Relaxed structures: Fm-3m PrH2(111) on R-3m KNdTe2(0001)

8 cells of PrH2(111) on 6 of KNdTe2(0001), with [10-1] along [1-100]; the film is strained by +1.6% and +1.6% in the plane and −0.4% along its normal. The learned potential PET-MAD placed the film on the substrate, for up to three pairs of terminations. DFT then relaxed up to 6 Å on each side of the interface, with the rest of the substrate held and the rest of the film rigid, and the same atoms of each slab alone.

The interface (64 H, 18 K, 18 Nd, 32 Pr and 36 Te atoms), relaxed in r2SCAN+rVV10:
168
Lattice="-6.8934 -3.9799 0 6.8934 -11.9398 0 0 0 50.4" pbc="T T F"
K 2.275 -11.956 6.503
K -0.023 -7.976 6.503
K -2.321 -3.996 6.503
Te 2.321 -9.275 8.43
Te 0.023 -5.295 8.43
Te -2.275 -1.315 8.43
Te -0.024 -13.282 8.454
Te -2.321 -9.302 8.454
Te -4.619 -5.322 8.454
Nd -0.019 -10.626 10.267
Nd 4.612 -10.608 10.262
Nd -2.317 -6.646 10.267
Nd 2.315 -6.628 10.262
Nd -4.615 -2.666 10.267
Nd 0.017 -2.648 10.262
Te 2.298 -11.94 12.078
Te 0 -7.96 12.078
Te 4.596 -7.96 12.078
Te -2.298 -3.98 12.078
Te 2.298 -3.98 12.078
Te 0 0 12.078
K 0 -13.266 14.364
K -2.298 -9.287 14.364
K 2.298 -9.287 14.364
K -4.596 -5.307 14.364
K 0 -5.307 14.364
K -2.298 -1.327 14.364
Te 0 -10.613 16.649
Te 4.596 -10.613 16.649
Te -2.298 -6.633 16.649
Te 2.298 -6.633 16.649
Te -4.596 -2.653 16.649
Te 0 -2.653 16.649
Nd 2.298 -11.94 18.421
Nd 0 -7.96 18.421
Nd 4.596 -7.96 18.421
Nd -2.298 -3.98 18.421
Nd 2.298 -3.98 18.421
Nd 0 0 18.421
Te 0 -13.266 20.193
Te -2.298 -9.287 20.193
Te 2.298 -9.287 20.193
Te -4.596 -5.307 20.193
Te 0 -5.307 20.193
Te -2.298 -1.327 20.193
K 0 -10.613 22.479
K 4.596 -10.613 22.479
K -2.298 -6.633 22.479
K 2.298 -6.633 22.479
K -4.596 -2.653 22.479
K 0 -2.653 22.479
Te 2.298 -11.94 24.765
Te 0 -7.96 24.765
Te 4.596 -7.96 24.765
Te -2.298 -3.98 24.765
Te 2.298 -3.98 24.765
Te 0 0 24.765
Nd -0.016 -13.274 26.497
Nd -2.317 -9.297 26.505
Nd 2.32 -9.272 26.541
Nd -4.614 -5.319 26.514
Nd 0.021 -5.296 26.555
Nd -2.273 -1.312 26.556
Te 2.239 -14.613 28.281
Te -0.047 -10.648 28.254
Te 4.655 -10.573 28.32
Te -2.345 -6.666 28.285
Te 2.35 -6.608 28.318
Te 0.047 -2.627 28.344
K 2.312 -11.907 30.112
K 0.015 -8.001 30.112
K -2.346 -3.981 30.14
H 2.35 -9.28 32.45
H 2.442 -13.176 32.497
H 5.875 -11.255 32.546
H -0.986 -11.217 32.545
H -0.977 -7.264 32.524
H -4.376 -5.234 32.477
H -1.079 -3.32 32.501
H 2.427 -5.288 32.574
Pr 4.731 -9.265 33.284
Pr -5.601 -3.275 33.327
Pr 1.286 -3.282 33.281
Pr -2.175 -9.261 33.38
Pr 1.301 -7.242 33.447
Pr -2.156 -1.275 33.399
Pr 1.248 -11.214 33.474
Pr -2.159 -5.284 33.471
H 0.115 -13.247 34.028
H 3.584 -11.229 34.039
H -3.334 -7.276 34.039
H 3.6 -7.277 34.039
H -3.313 -3.279 34.048
H 0.156 -1.29 34.007
H 0.118 -9.231 34.079
H 0.159 -5.25 34.057
H 4.739 -9.264 35.622
H -5.608 -3.287 35.645
H 1.291 -3.286 35.618
H 1.274 -11.236 35.742
H -2.166 -9.262 35.68
H 1.295 -7.255 35.725
H -2.164 -5.27 35.739
H -2.156 -1.286 35.689
Pr 0.152 -1.306 36.446
Pr 0.133 -13.251 36.459
Pr 3.59 -11.239 36.467
Pr 0.13 -9.244 36.487
Pr -3.315 -7.277 36.465
Pr 3.602 -7.285 36.464
Pr 0.147 -5.263 36.475
Pr -3.316 -3.274 36.47
H 2.428 -13.224 37.276
H -1.009 -11.246 37.273
H 5.884 -11.25 37.264
H 2.434 -9.25 37.277
H -1.02 -7.249 37.281
H -4.46 -5.271 37.268
H 2.44 -5.278 37.27
H -1.014 -3.272 37.272
H 0.138 -13.233 38.827
H 3.584 -11.243 38.827
H 0.138 -9.253 38.827
H -3.309 -7.263 38.827
H 3.584 -7.263 38.827
H 0.137 -5.273 38.827
H -3.309 -3.283 38.827
H 0.138 -1.293 38.827
Pr 2.434 -13.232 39.661
Pr -1.013 -11.242 39.661
Pr 5.881 -11.242 39.661
Pr 2.434 -9.252 39.661
Pr -1.013 -7.262 39.661
Pr -4.459 -5.272 39.661
Pr 2.434 -5.272 39.661
Pr -1.013 -3.282 39.661
H 1.285 -11.241 40.509
H -2.162 -9.251 40.509
H 4.731 -9.251 40.509
H 1.285 -7.261 40.509
H -2.162 -5.271 40.509
H -5.609 -3.281 40.509
H 1.285 -3.281 40.509
H -2.162 -1.291 40.509
H 2.43 -13.238 42.123
H -1.016 -11.248 42.123
H 5.877 -11.248 42.123
H 2.43 -9.258 42.123
H -1.016 -7.268 42.123
H -4.463 -5.279 42.123
H 2.43 -5.279 42.123
H -1.016 -3.288 42.123
Pr 1.286 -11.246 42.855
Pr -2.16 -9.256 42.855
Pr 4.733 -9.256 42.855
Pr 1.286 -7.266 42.855
Pr -2.16 -5.276 42.855
Pr -5.607 -3.286 42.855
Pr 1.286 -3.286 42.855
Pr -2.16 -1.296 42.855
H 0.135 -13.236 43.754
H 3.581 -11.246 43.754
H 0.135 -9.256 43.754
H -3.312 -7.266 43.754
H 3.581 -7.266 43.754
H 0.135 -5.276 43.754
H -3.312 -3.287 43.754
H 0.135 -1.296 43.754

The strained slab of Fm-3m PrH2(111) alone (64 H and 32 Pr atoms), relaxed in r2SCAN+rVV10:
96
Lattice="-6.8934 -3.9799 0 6.8934 -11.9398 0 0 0 25.6" pbc="T T F"
H 2.435 -13.224 7.22
H -1.012 -11.234 7.22
H 5.882 -11.234 7.22
H 2.435 -9.244 7.22
H -1.011 -7.254 7.22
H -4.458 -5.264 7.22
H 2.435 -5.264 7.22
H -1.012 -3.274 7.22
Pr 1.286 -11.233 8.144
Pr -2.16 -9.243 8.144
Pr 4.733 -9.243 8.144
Pr 1.286 -7.253 8.144
Pr -2.16 -5.263 8.144
Pr -5.607 -3.274 8.144
Pr 1.286 -3.274 8.144
Pr -2.16 -1.284 8.144
H 0.139 -13.226 8.802
H 3.585 -11.236 8.802
H 0.139 -9.246 8.802
H -3.308 -7.256 8.802
H 3.585 -7.256 8.802
H 0.139 -5.266 8.802
H -3.308 -3.276 8.802
H 0.139 -1.286 8.802
H 1.29 -11.24 10.441
H -2.156 -9.25 10.441
H 4.737 -9.25 10.441
H 1.29 -7.26 10.441
H -2.156 -5.27 10.441
H -5.603 -3.28 10.441
H 1.29 -3.28 10.441
H -2.156 -1.29 10.441
Pr 0.144 -13.234 11.231
Pr 3.591 -11.244 11.231
Pr 0.144 -9.254 11.231
Pr -3.303 -7.264 11.231
Pr 3.591 -7.264 11.231
Pr 0.144 -5.274 11.231
Pr -3.303 -3.284 11.231
Pr 0.144 -1.294 11.231
H 2.438 -13.227 12.042
H -1.009 -11.237 12.042
H 5.884 -11.237 12.042
H 2.438 -9.247 12.042
H -1.009 -7.257 12.042
H -4.456 -5.267 12.042
H 2.438 -5.267 12.042
H -1.009 -3.277 12.042
H 0.143 -13.231 13.603
H 3.589 -11.241 13.603
H 0.143 -9.251 13.603
H -3.304 -7.261 13.603
H 3.589 -7.261 13.603
H 0.143 -5.271 13.603
H -3.304 -3.281 13.603
H 0.143 -1.291 13.603
Pr 2.439 -13.23 14.438
Pr -1.008 -11.24 14.438
Pr 5.886 -11.24 14.438
Pr 2.439 -9.25 14.438
Pr -1.007 -7.26 14.438
Pr -4.454 -5.27 14.438
Pr 2.439 -5.27 14.438
Pr -1.008 -3.28 14.438
H 1.29 -11.239 15.285
H -2.157 -9.249 15.285
H 4.737 -9.249 15.285
H 1.29 -7.259 15.285
H -2.157 -5.269 15.285
H -5.604 -3.279 15.285
H 1.29 -3.279 15.285
H -2.157 -1.289 15.285
H 2.436 -13.237 16.899
H -1.011 -11.247 16.899
H 5.882 -11.247 16.899
H 2.436 -9.257 16.899
H -1.011 -7.267 16.899
H -4.458 -5.277 16.899
H 2.436 -5.277 16.899
H -1.011 -3.287 16.899
Pr 1.291 -11.244 17.631
Pr -2.155 -9.254 17.631
Pr 4.738 -9.254 17.631
Pr 1.291 -7.264 17.631
Pr -2.155 -5.274 17.631
Pr -5.602 -3.285 17.631
Pr 1.291 -3.284 17.631
Pr -2.155 -1.295 17.631
H 0.14 -13.235 18.53
H 3.586 -11.245 18.53
H 0.14 -9.255 18.53
H -3.307 -7.265 18.53
H 3.587 -7.265 18.53
H 0.14 -5.275 18.53
H -3.307 -3.285 18.53
H 0.14 -1.295 18.53
